Relaxed structures from a DFT study of these cases:
- solid C12H27S3Sb (SMILES CC(C)(C)[S][Sb]([S]C(C)(C)C)[S]C(C)(C)C); molecular crystal, 2 formula units per primitive cell, an ordered model of a disordered crystal
- gaseous C12H27S3Sb (SMILES CC(C)(C)[S][Sb]([S]C(C)(C)C)[S]C(C)(C)C); 2 formula units per primitive cell, an ordered model of a disordered crystal

They can include metastable forms, forms that only their symmetry keeps from distorting, and reference structures, such as a clean host or a free molecule. Many lattices were held, and may come from another functional.

The crystal (C12H27S3Sb), relaxed in rev-vdW-DF2 with the lattice free:
{"group": "P6_3", "cell": {"a": 10.369, "c": 9.401}, "sites": [["C", "6c", 0.0417, 0.6914, 0.4907], ["C", "6c", 0.081, 0.6051, 0.3834], ["C", "6c", 0.1245, 0.3971, 0.0263], ["C", "6c", 0.1371, 0.7274, 0.6249], ["H", "6c", 0.0175, 0.586, 0.2842], ["H", "6c", 0.0538, 0.4956, 0.4276], ["H", "6c", 0.1119, 0.7925, 0.7013], ["H", "6c", 0.1151, 0.6236, 0.6784], ["H", "6c", 0.151, 0.5051, 0.0743], ["H", "6c", 0.1562, 0.338, 0.1039], ["H", "6c", 0.1934, 0.4192, 0.9304], ["H", "6c", 0.2005, 0.6666, 0.3568], ["H", "6c", 0.2086, 0.4649, 0.5984], ["S", "6c", 0.0912, 0.8685, 0.3957], ["Sb", "2a", 0, 0, 0.0492]]}

A free molecule (12 C, 27 H, 3 S and 1 Sb atoms), relaxed in rev-vdW-DF2:
43
pbc="F F F"
H -3.13 2.037 -3.337
H -2.822 3.759 -2.977
H -3.808 2.776 -1.86
H -0.504 3.163 -0.067
H -2.262 3.442 0.054
H -1.271 4.417 -1.071
H -0.616 1.583 -3.501
H 0.472 2.1 -2.195
H -0.333 3.326 -3.205
H 2.557 -3.47 -2.55
H 4.192 -2.767 -2.394
H 3.013 -2.044 -3.523
H 3.118 0.383 -0.628
H 3.348 0.214 -2.389
H 4.521 -0.517 -1.254
H 2.171 -3.23 -0.031
H 2.462 -1.671 0.772
H 3.838 -2.59 0.112
H -2.929 -2.576 3.141
H -2.245 -1.994 4.685
H -1.347 -3.185 3.703
H 0.528 0.051 3.16
H 0.678 -1.636 3.718
H -0.229 -0.442 4.693
H -3.145 -0.173 2.286
H -1.75 0.926 2.352
H -2.519 0.391 3.866
S -2.016 0.707 -1.05
S 0.856 -1.276 -1.818
S -0.922 -1.814 1.235
Sb 0.081 0.093 0.064
C -2.935 2.758 -2.529
C -1.411 3.409 -0.642
C -0.466 2.343 -2.722
C 3.125 -2.528 -2.541
C 3.451 -0.303 -1.423
C 2.783 -2.316 -0.063
C -1.996 -2.297 3.653
C -0.001 -0.773 3.665
C -2.233 0.07 2.85
C -1.656 2.396 -1.763
C 2.65 -1.606 -1.411
C -1.297 -1.137 2.936
